Relaxed point defects in Ba15Sc16Ir4O45 (P1)

Each is one defect in a periodic cell, named by the atoms that it adds and removes. Nearby atoms may have rearranged, and its site needn't be the most stable one. Unless it was free, the lattice is the bulk crystal's, which may come from another functional.

Ba in place of one O atom (Ba16Ir4O44Sc16, charge +2), loosely relaxed in r2SCAN:
80
Lattice="-9.9558 0.0025 -0.0055 3.316 -5.7478 -7.9193 1.6648 -8.6122 7.9175" pbc="T T T"
Sc 0.005 -5.788 -6.701
Ba -3.316 -5.797 -5.812
O -5.793 -7.269 -5.416
O -0.804 -7.142 -5.254
O 1.605 -5.778 -5.332
O -5.721 -4.367 -5.3
O -0.751 -4.369 -5.291
Sc -6.661 -5.786 -4.206
Sc -1.669 -8.62 -4.109
Sc -4.961 -8.645 -4.022
Sc -4.87 -3.049 -3.818
Sc -0.013 -5.774 -3.745
O -5.861 -10.156 -2.759
O -5.799 -7.079 -2.821
O -3.298 -8.65 -2.681
O 1.755 -11.463 -2.572
O -0.869 -9.958 -2.564
O 1.709 -5.819 -2.637
O -5.918 -4.288 -2.608
O -0.853 -4.281 -2.614
O -3.28 -2.921 -2.578
O -0.918 -7.224 -2.542
Ba -8.303 -2.834 -2.166
Ba 1.49 -8.634 -2.117
Ba -3.286 -5.742 -2.072
Ba -3.383 -11.496 -1.938
Ir 3.333 -11.493 -1.264
Sc -6.66 -5.674 -1.244
Sc -1.684 -2.903 -1.188
Sc -1.728 -8.638 -1.118
Ba -5.277 -8.525 -0.962
O -7.52 -4.348 -0.057
O 0 -2.879 -0.062
Ba -4.95 -14.329 0.011
O -2.451 -13.088 0.011
O 2.531 -12.912 0.007
Ba -0.025 -11.556 0.042
O 2.551 -10.075 0.016
O 0.017 -8.61 0.041
O -7.426 -7.216 -0.048
Ba -0.023 -5.755 0.004
O -4.972 -5.735 -0.014
O -2.472 -4.442 0.03
O -7.376 -1.52 -0.041
O -2.504 -1.489 0.025
O -4.966 -0.083 0.021
O -4.978 -11.269 0.099
O -2.429 -10.133 0.097
O -2.664 -7.296 0.106
Ba -4.931 -2.95 0.15
Sc -8.309 -2.883 1.09
Sc 1.764 -8.65 1.203
Ir -3.367 -5.777 1.338
Ir -3.253 -11.569 1.368
Ba -4.384 -9.131 1.717
Ba 3.281 -11.632 2.106
Ba -6.617 -5.732 2.074
Ba -1.65 -2.927 2.1
Ba -1.34 -8.603 2.186
O 0.843 -4.297 2.523
O -1.638 -11.621 2.627
O 0.902 -10.023 2.639
O 0.893 -7.251 2.609
O -6.669 -2.928 2.555
O -1.751 -5.824 2.653
O -4.026 -4.302 2.656
O -6.686 -8.613 2.829
O -4.236 -6.929 2.909
Sc 0 -5.759 3.744
Sc 0.046 -11.533 3.792
Sc 1.619 -8.634 4.2
Sc -3.289 -5.666 4.247
O -4.039 -9.854 4.256
Sc -5.182 -8.233 4.279
O 0.757 -10.118 5.304
O 0.723 -7.14 5.286
O -6.709 -8.579 5.573
O -4.134 -7.077 5.603
Ba -1.689 -8.614 5.839
Ir -4.919 -8.693 6.735

Ba in place of one O atom (Ba16Ir4O44Sc16, charge +4), loosely relaxed in r2SCAN:
80
Lattice="-9.9558 0.0025 -0.0055 3.316 -5.7478 -7.9193 1.6648 -8.6122 7.9175" pbc="T T T"
Sc 0.03 -5.67 -6.956
Ba -3.334 -5.668 -5.829
O 1.685 -5.7 -5.537
O -0.778 -4.213 -5.536
O -5.627 -7.156 -5.266
O -5.768 -4.241 -5.234
O -0.711 -7.067 -4.564
Sc -1.736 -8.784 -4.273
Sc -6.593 -5.742 -4.178
Sc 0.207 -5.302 -4.209
Sc -4.935 -8.584 -3.774
Sc -4.999 -2.865 -3.766
O 1.713 -5.653 -2.792
O -0.897 -4.326 -2.762
O -0.756 -9.795 -2.685
O -3.083 -8.342 -2.712
O -5.649 -10.164 -2.554
O -5.909 -7.179 -2.62
O -5.84 -4.352 -2.574
O -3.279 -2.861 -2.635
Ba -3.395 -11.691 -2.078
Ba 1.996 -8.933 -2.14
Ba -3.545 -5.682 -2.121
Ba -8.294 -2.8 -2.096
Ba -0.325 -6.784 -1.913
Ir 3.348 -11.528 -1.263
Sc -6.726 -5.747 -1.203
Sc -1.664 -2.93 -1.21
Sc -1.897 -8.91 -1.095
Ba -5.018 -2.913 -0.167
O 2.496 -12.918 -0.11
O -0.101 -8.667 -0.081
O -2.491 -7.211 -0.093
O 2.251 -7.164 -0.111
O -2.612 -13.012 0.019
Ba -0.034 -11.558 -0.016
O -4.984 -11.39 0.004
O -2.585 -10.216 0.032
O 2.488 -10.112 0.016
O -5.003 -5.802 -0.013
O -2.454 -4.417 -0.046
O -7.543 -4.325 0.02
O -0.028 -2.832 0.044
O -2.593 -1.523 -0.013
O -7.407 -1.42 -0.015
O -5.022 -0.028 -0.011
Ba -5.019 -8.639 0.134
Ba -0.013 -5.481 0.785
Sc 1.572 -8.633 1.162
Ir -3.321 -5.799 1.225
Sc -8.269 -2.772 1.187
Ir -3.344 -11.539 1.319
Ba 3.417 -11.416 2.052
Ba -1.736 -8.614 2.098
Ba -6.579 -5.789 2.082
Ba -1.749 -2.795 2.128
O -4.1 -4.407 2.522
O -1.764 -11.505 2.61
O -4.109 -10.102 2.604
O 0.732 -9.914 2.617
O -6.718 -8.629 2.572
O -4.143 -7.12 2.614
O -6.71 -3.028 2.571
O 0.864 -7.181 2.661
O -1.771 -5.778 2.689
O 0.703 -4.128 2.77
Sc -0.05 -11.431 3.744
Sc -5.003 -8.611 3.772
Sc 0.039 -5.772 3.927
Sc 1.647 -8.647 4.12
Sc -3.324 -5.749 4.125
O 0.826 -10.156 5.276
O -4.175 -9.962 5.293
O -6.56 -8.634 5.269
O -4.202 -7.2 5.292
O -1.577 -5.819 5.326
O 0.818 -7.18 5.354
Ba -1.694 -8.641 5.738
Ir -4.968 -8.621 6.632
Ba -8.269 -8.581 7.871

Ba in place of one O atom (Ba16Ir4O44Sc16, charge -2), loosely relaxed in r2SCAN:
80
Lattice="-9.9558 0.0025 -0.0055 3.316 -5.7478 -7.9193 1.6648 -8.6122 7.9175" pbc="T T T"
Sc -0.013 -5.775 -6.743
Ba -3.297 -5.897 -5.933
O -5.783 -7.215 -5.359
O -0.852 -7.175 -5.32
O 1.529 -5.884 -5.257
O -0.694 -4.343 -5.292
O -6.135 -4.212 -5.196
O -3.379 -4.024 -4.39
Sc -6.712 -5.748 -4.171
Sc -1.687 -8.64 -4.145
Sc -4.984 -8.621 -3.914
Sc -0.055 -5.738 -3.767
Sc -5.001 -3.03 -3.663
O -5.887 -10.06 -2.674
O -5.878 -7.13 -2.71
O -0.846 -9.98 -2.638
O -3.294 -8.648 -2.633
O -0.896 -7.236 -2.636
O 1.639 -5.72 -2.578
O -0.944 -4.258 -2.594
O -5.872 -4.355 -2.473
Ba 1.599 -8.619 -2.158
Ba -3.302 -5.603 -2.19
Ba -8.302 -2.76 -2.16
O -3.521 -2.645 -2.209
Ba -3.267 -11.57 -1.825
Ir 3.264 -11.465 -1.329
Sc -1.646 -8.61 -1.177
Sc -6.708 -5.669 -1.21
Sc -1.707 -2.811 -1.204
Ba -5.109 -8.362 -0.688
Ba 0.099 -11.557 -0.248
O -5.121 -11.48 -0.105
O 0.099 -8.506 -0.072
O -2.557 -7.177 -0.063
Ba -0.042 -5.686 -0.057
O -7.467 -1.494 -0.083
O -4.927 -0.085 -0.056
O 2.509 -12.913 -0.039
O 2.568 -10.036 -0.012
O -7.406 -7.195 -0.048
O -4.969 -5.757 -0.038
O -7.52 -4.347 0.027
O -2.536 -4.35 0.014
Ba -4.968 -2.888 0.023
O -0.036 -2.919 0.003
O -2.383 -1.408 0.091
Ba -4.838 -14.141 0.175
O -2.176 -10.071 0.158
O -2.445 -12.767 0.293
Sc -8.334 -2.856 1.121
Sc 1.771 -8.623 1.191
Ir -3.341 -5.789 1.248
Ba -4.244 -10.027 1.628
Ir -1.954 -11.385 1.903
Ba -1.378 -8.344 2.078
Ba -6.577 -5.757 2.1
Ba -1.684 -2.898 2.092
Ba 3.112 -11.645 2.155
O 1.013 -9.947 2.649
O 0.91 -7.144 2.574
O -1.73 -5.675 2.572
O -4.145 -4.409 2.608
O 0.826 -4.223 2.587
O -6.706 -2.94 2.607
O -6.677 -8.438 2.711
O -4.02 -7.247 2.679
Sc -0.021 -11.466 3.719
Sc 0.006 -5.689 3.752
O -4.971 -10.437 3.923
Sc -5.14 -8.472 4.112
Sc -3.325 -5.747 4.092
Sc 1.645 -8.575 4.16
O 0.715 -7.084 5.232
O -1.629 -5.666 5.2
O 0.74 -10.077 5.278
O -4.148 -7.138 5.41
O -6.683 -8.506 5.48
Ba -1.666 -8.622 5.783
Ir -4.913 -8.678 6.655

Ba in place of one O atom (Ba16Ir4O44Sc16, charge +1, atomic moments summing to 0.7 μB), loosely relaxed in r2SCAN:
80
Lattice="-9.9558 0.0025 -0.0055 3.316 -5.7478 -7.9193 1.6648 -8.6122 7.9175" pbc="T T T"
O -1.66 -5.821 -7.851
Sc -0.002 -5.782 -6.692
Ba -3.354 -5.765 -5.824
O -5.813 -7.276 -5.41
O 1.6 -5.769 -5.321
O -0.759 -4.375 -5.273
O -5.73 -4.347 -5.285
O -0.808 -7.14 -5.236
Sc -6.663 -5.762 -4.203
Sc -1.678 -8.619 -4.105
Sc -4.962 -8.642 -4.03
Sc -4.868 -2.945 -3.839
Sc -0.018 -5.782 -3.738
O -5.884 -10.167 -2.783
O -5.753 -7.028 -2.828
O -3.309 -8.65 -2.681
O 1.75 -11.489 -2.582
O 1.71 -5.849 -2.633
O -0.853 -4.292 -2.6
O -5.97 -4.213 -2.609
O -3.279 -2.967 -2.58
O -0.887 -9.969 -2.549
O -0.926 -7.23 -2.531
Ba 1.452 -8.644 -2.121
Ba -3.3 -5.744 -2.07
Ba -8.333 -2.841 -2.141
Ba -3.358 -11.55 -1.937
Ir 3.325 -11.502 -1.269
Sc -6.658 -5.661 -1.247
Sc -1.701 -2.91 -1.18
Sc -1.75 -8.64 -1.1
Ba -5.332 -8.565 -1.005
O -7.424 -7.228 -0.051
Ba -4.941 -14.324 -0.001
O -2.538 -13.054 0.026
O 2.535 -12.904 0.026
O 2.505 -10.091 -0.013
O 0.012 -8.613 0.039
Ba -0.04 -5.777 0.024
O -4.983 -5.709 -0.011
O -7.554 -4.372 -0.049
O -2.47 -4.446 0.039
O -0.021 -2.887 -0.049
O -7.407 -1.535 -0.012
O -2.519 -1.505 0.043
Ba -0.063 -11.583 0.052
O -4.989 -11.224 0.08
O -2.438 -10.13 0.095
O -2.673 -7.275 0.106
Ba -4.97 -2.914 0.105
Sc -8.326 -2.896 1.096
Sc 1.76 -8.67 1.202
Ir -3.383 -5.761 1.349
Ir -3.292 -11.537 1.374
Ba -4.35 -9.016 1.637
Ba 3.305 -11.607 2.095
Ba -6.627 -5.747 2.078
Ba -1.666 -2.923 2.12
Ba -1.343 -8.657 2.231
O 0.83 -4.308 2.524
O -1.651 -11.621 2.62
O 0.902 -10.04 2.641
O 0.937 -7.266 2.618
O -6.679 -2.94 2.558
O -1.758 -5.845 2.655
O -4.013 -4.281 2.672
O -6.639 -8.725 2.837
O -4.317 -6.87 2.939
Sc -0.002 -5.782 3.742
Sc 0.034 -11.545 3.799
O -3.478 -9.564 3.967
Sc 1.665 -8.661 4.208
Sc -5.039 -8.354 4.313
Sc -3.307 -5.677 4.258
O 0.753 -10.13 5.306
O 0.753 -7.149 5.287
O -6.679 -8.638 5.558
O -4.132 -7.1 5.627
Ba -1.708 -8.622 5.855
Ir -4.907 -8.75 6.748

Ba in place of one Sc atom (Ba16Ir4O45Sc15, charge -1), loosely relaxed in r2SCAN:
80
Lattice="-9.9558 0.0025 -0.0055 3.316 -5.7478 -7.9193 1.6648 -8.6122 7.9175" pbc="T T T"
Sc -0.027 -5.749 -6.709
Ba -3.384 -5.64 -5.81
O -5.876 -4.416 -5.576
O -5.836 -7.328 -5.253
O -0.747 -7.22 -5.344
O 1.572 -5.737 -5.33
O -0.862 -4.47 -5.277
Sc -6.708 -5.829 -4.177
Sc -1.666 -8.594 -4.143
Sc -4.974 -8.656 -3.758
Ba -4.921 -2.866 -3.787
Sc 0.037 -5.783 -3.748
O 1.702 -6.193 -2.669
O -2.873 -3.32 -2.689
O -5.901 -10.132 -2.644
O -0.756 -9.904 -2.642
O -3.263 -8.755 -2.64
O -5.717 -7.189 -2.567
O -1.05 -7.135 -2.633
O -6.228 -4.5 -2.649
O -0.378 -4.129 -2.639
Ba 1.691 -8.741 -2.077
Ba -3.371 -5.824 -2.074
Ba -8.195 -2.717 -2.07
Ba -3.405 -11.513 -2.049
Ir 3.278 -11.496 -1.273
Sc -1.676 -8.609 -1.21
Sc -6.665 -5.82 -1.206
Sc -1.584 -2.887 -1.209
Ba -4.973 -14.281 0.001
O -0.051 -14.275 0.031
O 2.502 -12.905 0.024
Ba -0.04 -11.505 -0.016
O -5.023 -11.37 -0.007
O 2.481 -10.113 0.036
O -2.492 -10.045 -0.043
Ba -4.98 -8.638 0.02
O -0.016 -8.615 0.015
O -2.517 -7.167 0.014
Ba -0.005 -5.754 0.024
O -4.971 -5.699 0
O -2.434 -4.362 -0.02
O -7.499 -4.323 -0.01
O 0.028 -2.809 0.045
O -2.572 -1.48 -0.044
O -7.407 -1.358 0.045
O -2.692 -12.958 0.059
O 2.482 -7.218 0.058
Ba -4.975 -2.869 0.175
Ir -3.314 -11.42 1.214
Sc 1.66 -8.661 1.227
Sc -8.274 -2.848 1.21
Ir -3.321 -5.72 1.259
Ba 3.411 -11.518 2.095
Ba -1.719 -8.6 2.094
Ba -6.616 -5.746 2.106
Ba -1.668 -2.898 2.105
O -1.477 -11.386 2.271
O -4.212 -9.849 2.359
O 0.748 -7.299 2.628
O -1.742 -5.692 2.617
O -4.143 -4.35 2.595
O 0.912 -4.327 2.601
O -6.665 -2.836 2.603
O 1.058 -10.06 2.675
O -6.709 -8.465 2.656
O -4.13 -7.026 2.651
Sc 0.162 -11.536 3.749
Sc -5.001 -8.504 3.759
Sc -0.01 -5.762 3.75
Sc -3.331 -5.692 4.144
Sc 1.648 -8.595 4.168
O 0.713 -9.996 5.328
O -6.588 -8.545 5.322
O -4.273 -7.085 5.324
O 0.796 -7.083 5.294
O -1.598 -5.809 5.285
O -4.178 -9.713 5.378
Ba -1.675 -8.528 5.851
Ir -4.997 -8.488 6.68

Ba in place of one Ir atom (Ba16Ir3O45Sc16, charge -1), relaxed in r2SCAN:
80
Lattice="-9.9558 0.0025 -0.0055 3.316 -5.7478 -7.9193 1.6648 -8.6122 7.9175" pbc="T T T"
Sc 0.01 -5.754 -6.791
Ba -3.185 -5.904 -5.881
O -0.84 -7.152 -5.402
O -5.639 -7.045 -5.278
O 1.58 -5.877 -5.291
O -0.739 -4.352 -5.314
O -6.561 -3.761 -4.629
O -3.444 -3.745 -4.643
Sc -1.658 -8.626 -4.212
Sc -6.717 -5.682 -4.089
Sc -4.989 -8.572 -3.819
Sc 0.022 -5.751 -3.818
Sc -4.98 -2.889 -3.446
O -5.784 -10.151 -2.667
O -0.928 -10.033 -2.704
O -3.27 -8.456 -2.713
O -0.757 -7.27 -2.749
O -5.965 -7.25 -2.593
O 1.71 -5.683 -2.583
O -0.907 -4.304 -2.627
O -5.622 -4.509 -2.394
O -3.273 -2.647 -2.354
Ba 1.671 -8.632 -2.166
Ba -3.303 -5.674 -2.19
Ba -8.274 -2.918 -2.184
Ba -3.347 -11.5 -2.073
Ir 3.238 -11.509 -1.362
Sc -1.649 -8.52 -1.289
Sc -6.608 -5.772 -1.161
Sc -1.637 -2.862 -1.175
Ba -0.016 -11.513 -0.322
O -2.514 -9.876 -0.187
Ba -4.981 -8.61 -0.217
O -2.335 -12.94 -0.078
O 2.395 -12.895 -0.1
O -5.168 -11.557 -0.122
O 2.462 -10.064 -0.107
O 0.043 -8.577 -0.097
O -2.459 -7.057 -0.108
O -7.502 -1.408 -0.051
O -4.973 -0.088 -0.074
O -7.444 -7.214 0.035
O -4.945 -5.82 0.01
Ba 0.018 -5.692 -0.031
O -7.462 -4.319 0.02
O -2.493 -4.313 -0.017
Ba -4.957 -2.914 0.009
O 0.019 -2.889 0.022
O -2.365 -1.386 0.022
Sc 1.668 -8.664 1.152
Ir -3.31 -5.727 1.213
Sc -8.282 -2.829 1.164
Ba -3.354 -11.444 1.472
Ba 3.069 -11.516 2.026
Ba -1.581 -8.345 2.005
Ba -6.587 -5.765 2.101
Ba -1.657 -2.865 2.096
O -1.686 -5.699 2.533
O -4.087 -4.343 2.549
O 0.645 -9.983 2.605
O -6.636 -8.839 2.627
O 0.974 -7.184 2.585
O -4.194 -7.073 2.58
O 0.784 -4.158 2.61
O -6.68 -2.969 2.57
O -3.271 -9.663 3.302
Sc 0.022 -5.712 3.743
Sc -0.03 -11.582 3.819
Sc -4.889 -8.612 3.856
Sc -3.344 -5.721 4.031
Sc 1.667 -8.651 4.111
O 0.709 -7.18 5.24
O -1.649 -5.679 5.164
O 0.934 -10.151 5.293
O -6.602 -8.515 5.313
O -4.151 -7.23 5.281
O -4.403 -10.205 5.501
Ba -1.718 -8.63 5.71
Ir -4.984 -8.634 6.639
Ba 1.677 -8.596 7.674

Sc in place of one O atom (Ba15Ir4O44Sc17, charge +1), loosely relaxed in r2SCAN:
80
Lattice="-9.9558 0.0025 -0.0055 3.316 -5.7478 -7.9193 1.6648 -8.6122 7.9175" pbc="T T T"
Sc 0 -5.806 -6.691
Ba -3.332 -5.705 -5.854
O -5.765 -7.237 -5.331
O -0.728 -7.23 -5.294
O 1.617 -5.75 -5.286
O -0.848 -4.418 -5.253
O -5.694 -4.287 -5.314
Sc -6.619 -5.751 -4.168
Sc -1.639 -8.662 -4.142
Sc -4.938 -8.63 -3.895
Sc -4.988 -2.943 -3.824
Sc 0.008 -5.777 -3.728
O -3.24 -8.65 -2.656
O -5.776 -7.106 -2.695
O 1.812 -11.507 -2.561
O -5.836 -10.065 -2.616
O -0.761 -9.99 -2.574
O -0.869 -7.235 -2.613
O 1.736 -5.782 -2.61
O -5.838 -4.33 -2.612
O -0.856 -4.264 -2.589
O -3.3 -2.824 -2.57
Ba 1.642 -8.649 -2.104
Ba -3.249 -5.65 -2.122
Ba -8.233 -2.788 -2.118
Ba -3.357 -11.517 -1.903
Ir 3.362 -11.423 -1.184
Sc -1.626 -8.602 -1.181
Sc -6.639 -5.684 -1.218
Sc -1.65 -2.87 -1.158
Ba -4.968 -8.392 -0.662
O -2.467 -7.133 -0.065
Ba -4.885 -14.299 0.047
O -2.524 -12.94 0.044
O 2.54 -12.904 0.031
Ba -0.072 -11.559 -0.008
O 2.484 -10.075 0.044
O 0.047 -8.595 0.018
O -7.405 -7.204 -0.029
O -4.911 -5.759 -0.04
Ba 0.003 -5.733 0.027
O -7.454 -4.329 0.004
Ba -4.956 -2.881 0.045
O 0.006 -2.884 0.021
O -7.39 -1.462 0.002
O -4.935 -0.053 0.017
O -2.497 -9.971 0.081
O -2.521 -4.362 0.097
O -2.449 -1.458 0.051
O -5.05 -11.011 0.291
Sc 1.734 -8.636 1.215
Sc -8.267 -2.86 1.159
Ir -3.311 -5.861 1.284
Ir -3.265 -11.367 1.402
Sc -4.774 -9.548 1.874
Ba -1.507 -8.59 2.115
Ba -6.558 -5.772 2.077
Ba -1.65 -2.939 2.145
Ba 3.08 -11.68 2.21
O -4.043 -7.56 2.534
O 0.878 -4.28 2.612
O -6.651 -2.905 2.598
O -1.665 -11.531 2.65
O 0.896 -10.019 2.682
O -6.646 -8.602 2.689
O 0.904 -7.243 2.666
O -1.725 -5.83 2.679
O -4.148 -4.544 2.704
O -4.983 -10.393 3.707
Sc -0.006 -11.491 3.826
Sc 0.054 -5.746 3.806
Sc 1.641 -8.608 4.201
Sc -5.135 -8.454 4.245
Sc -3.248 -5.745 4.214
O 0.784 -10.086 5.34
O -4.108 -7.131 5.447
O 0.841 -7.065 5.351
O -6.676 -8.562 5.529
Ba -1.602 -8.575 5.872
Ir -4.871 -8.71 6.683

Sc in place of one O atom (Ba15Ir4O44Sc17, charge +3), loosely relaxed in r2SCAN:
80
Lattice="-9.9558 0.0025 -0.0055 3.316 -5.7478 -7.9193 1.6648 -8.6122 7.9175" pbc="T T T"
Ba -6.631 -5.72 -7.879
Sc -0.009 -5.801 -6.689
Ba -3.303 -5.799 -5.831
O -5.816 -7.295 -5.337
O -0.769 -7.211 -5.266
O 1.597 -5.767 -5.308
O -5.649 -4.432 -5.333
O -0.835 -4.417 -5.278
Sc -6.658 -5.8 -4.176
Sc -1.665 -8.656 -4.087
Sc -4.962 -8.634 -3.893
Sc -4.86 -3.083 -3.841
Sc -0.01 -5.786 -3.734
O -5.782 -7.085 -2.702
O 1.782 -11.525 -2.576
O -5.884 -10.079 -2.629
O -3.282 -8.663 -2.613
O -0.901 -7.24 -2.563
O 1.711 -5.805 -2.62
O -5.95 -4.262 -2.629
O -0.832 -4.246 -2.612
O -3.286 -2.891 -2.603
O -0.841 -10.008 -2.519
Ba 1.562 -8.643 -2.091
Ba -3.266 -5.709 -2.103
Ba -8.333 -2.859 -2.12
Ba -3.438 -11.42 -1.913
Ir 3.317 -11.46 -1.203
Sc -6.664 -5.673 -1.233
Sc -1.685 -2.889 -1.159
Sc -1.682 -8.576 -1.124
Ba -5.14 -8.4 -0.66
O -2.485 -12.988 -0.113
O 2.49 -12.897 0.039
Ba -0.041 -11.54 0.002
O 2.427 -10.097 -0.012
O 2.489 -7.19 -0.024
O -2.48 -7.118 -0.011
O -4.936 -5.75 -0.026
Ba -0.01 -5.739 0.037
O -7.465 -4.317 -0.004
O 0.004 -2.877 -0.009
O -7.398 -1.474 -0.037
O -2.492 -1.456 0.029
O -4.996 -0.097 -0.013
O -0.011 -8.654 0.087
O -2.517 -4.353 0.055
Ba -4.926 -2.96 0.189
O -5.073 -11.064 0.283
O -2.771 -9.821 0.312
Sc 1.762 -8.674 1.208
Sc -8.295 -2.877 1.165
Ir -3.31 -5.802 1.293
Ir -3.319 -11.526 1.377
Sc -4.43 -9.48 1.794
Ba -6.58 -5.749 2.074
Ba -1.654 -2.937 2.127
Ba 3.164 -11.645 2.168
Ba -1.442 -8.528 2.211
O -6.376 -8.827 2.502
O -1.66 -11.621 2.573
O -4.016 -7.321 2.602
O 0.903 -4.31 2.603
O -6.665 -2.89 2.612
O 0.948 -10.026 2.703
O 1.017 -7.268 2.693
O -1.7 -5.794 2.658
O -4.128 -4.467 2.709
Sc 0.019 -11.523 3.798
Sc 0.06 -5.749 3.806
O -4.019 -9.879 3.859
Sc -5.126 -8.275 4.124
Sc -3.267 -5.721 4.206
Sc 1.602 -8.635 4.256
O 0.735 -10.078 5.354
O -6.666 -8.575 5.427
O 0.807 -7.103 5.364
O -4.163 -7.098 5.474
Ba -1.647 -8.589 5.851
Ir -4.943 -8.664 6.701

Sc in place of one O atom (Ba15Ir4O44Sc17, charge +5), loosely relaxed in r2SCAN:
80
Lattice="-9.9558 0.0025 -0.0055 3.316 -5.7478 -7.9193 1.6648 -8.6122 7.9175" pbc="T T T"
Sc 0.038 -5.709 -6.853
Ba -3.249 -5.601 -5.873
O -0.736 -7.121 -5.484
O 1.66 -5.721 -5.379
O -0.776 -4.301 -5.442
O -5.744 -4.213 -5.241
O -5.664 -7.215 -5.112
Sc -1.577 -8.607 -4.302
Sc -6.684 -5.673 -4.16
Sc 0.022 -5.735 -4.013
Sc -5.002 -2.833 -3.774
Sc -5.015 -8.592 -3.556
O -0.759 -7.345 -2.871
O -3.213 -8.49 -2.822
O -0.952 -4.29 -2.811
O -0.983 -10.099 -2.672
O 1.692 -5.677 -2.661
O -3.275 -2.775 -2.66
O 1.713 -11.418 -2.606
O -5.913 -4.315 -2.507
O -5.79 -10.049 -2.424
O -5.953 -7.183 -2.405
Ba 1.597 -8.681 -2.163
Ba -3.522 -5.726 -2.19
Ba -8.31 -2.787 -2.127
Ba -3.312 -11.59 -2.04
Sc -1.745 -2.878 -1.384
Sc -1.753 -8.716 -1.294
Ir 3.288 -11.423 -1.174
Sc -6.669 -5.786 -1.222
Ba -0.411 -5.916 -0.924
O -2.627 -7.187 -0.187
O -0.014 -8.551 -0.086
O -2.497 -4.304 -0.15
O -2.286 -1.418 -0.08
Ba -4.94 -14.197 -0.047
O -2.358 -12.855 0.016
O 2.459 -12.835 -0.022
O -5.016 -11.612 0.034
Ba -0.027 -11.498 -0.022
O -2.565 -10.058 -0.027
O 2.544 -9.899 0.002
Ba -4.886 -2.777 -0.043
O -7.501 -1.436 -0.03
Ba -4.917 -8.681 0.144
O -5.031 -5.674 0.059
O 0.554 -3.747 0.25
O 2.048 -6.517 0.31
Sc 1.641 -8.535 1.202
Ir -3.203 -5.718 1.168
Ir -3.318 -11.457 1.29
Sc -8.163 -2.645 1.402
Sc 0.608 -5.515 1.52
Ba -1.677 -8.576 2.022
Ba -1.648 -2.859 2.005
Ba 3.33 -11.449 2.105
O -1.339 -5.695 2.246
Ba -6.222 -5.764 2.293
O -6.43 -3.057 2.253
O -1.731 -11.441 2.58
O -4.099 -10.083 2.604
O 0.835 -9.86 2.585
O -6.647 -8.519 2.577
O -3.921 -7.098 2.63
O -3.789 -4.35 2.643
O 0.939 -7.111 2.782
O -8.799 -4.294 2.897
Sc 0.029 -11.446 3.643
Sc -4.944 -8.615 3.777
Sc 1.703 -8.615 4.16
Sc -3.315 -5.745 4.178
Sc 0.099 -5.743 4.16
O 0.942 -10.178 5.254
O -4.222 -9.988 5.29
O -6.553 -8.614 5.277
O -4.167 -7.263 5.287
O 0.79 -7.164 5.474
Ba -1.675 -8.568 5.764
Ir -4.976 -8.628 6.63
O -3.305 -8.64 7.837

Sc in place of one O atom (Ba15Ir4O44Sc17, charge -3), loosely relaxed in r2SCAN:
80
Lattice="-9.9558 0.0025 -0.0055 3.316 -5.7478 -7.9193 1.6648 -8.6122 7.9175" pbc="T T T"
Sc 0.023 -5.735 -6.743
Ba -3.32 -5.846 -5.881
O -5.712 -7.201 -5.341
O -0.779 -7.147 -5.311
O 1.646 -5.789 -5.321
O -0.633 -4.315 -5.297
O -5.884 -4.121 -5.304
O -3.229 -4.063 -4.295
Sc -1.656 -8.631 -4.175
Sc -6.596 -5.712 -4.203
Sc -1.606 -2.98 -4.059
Sc -4.977 -8.644 -3.867
Sc 0.041 -5.751 -3.788
Sc -4.853 -2.941 -3.693
O -5.839 -10.147 -2.692
O -0.877 -9.974 -2.656
O -3.286 -8.589 -2.657
O -5.882 -7.226 -2.681
O -0.848 -7.229 -2.647
O 1.74 -5.758 -2.647
O -5.766 -4.465 -2.62
O -0.808 -4.293 -2.575
O -3.222 -2.592 -2.38
Ba 1.632 -8.669 -2.168
Ba -3.273 -5.669 -2.185
Ba -8.191 -2.798 -2.192
Ba -3.381 -11.522 -1.912
Ir 3.193 -11.511 -1.375
Sc -6.609 -5.765 -1.251
Sc -1.67 -8.601 -1.217
Sc -1.613 -2.812 -1.176
Ba -5.012 -8.681 -0.462
O 2.399 -12.892 -0.071
O -5.176 -11.622 -0.138
O 2.475 -10.087 -0.073
O 0.049 -8.595 -0.082
O -7.415 -7.24 -0.058
O -2.486 -7.13 -0.068
O -4.933 -5.792 -0.08
Ba 0 -5.715 -0.087
O -7.457 -4.335 -0.063
Ba -4.927 -2.885 -0.084
Ba -4.9 -14.249 0.014
O -2.419 -12.966 0.035
Ba -0.092 -11.536 -0.023
O -2.457 -9.988 0.049
O -2.482 -4.325 -0.03
O 0.022 -2.917 0.035
O -7.485 -1.478 -0.045
O -4.967 -0.073 0.019
O -2.368 -1.403 0.082
Sc -8.272 -2.893 1.129
Sc 1.702 -8.66 1.159
Ir -3.323 -5.747 1.204
Ir -3.353 -11.163 1.52
Ba 3.325 -11.553 2.011
Ba -6.585 -5.755 2.023
Ba -1.54 -8.461 2.058
Ba -1.657 -2.898 2.094
Sc -4.502 -9.305 2.426
O -4.148 -7.158 2.537
O 0.909 -7.195 2.53
O -1.721 -5.728 2.52
O 0.733 -9.978 2.601
O -6.673 -8.626 2.617
O -4.093 -4.365 2.581
O 0.839 -4.245 2.568
O -6.673 -2.95 2.591
Sc -0.006 -5.744 3.707
Sc 1.626 -8.618 4.14
Sc -3.388 -5.731 4.101
Sc -5.267 -8.143 4.175
O -1.659 -5.638 5.119
O 0.631 -7.178 5.199
O 0.943 -10.153 5.295
O -4.125 -10.241 5.636
O -6.727 -8.579 5.565
O -4.087 -7.109 5.57
Ba -1.767 -8.609 5.765
Ir -4.96 -8.666 6.744
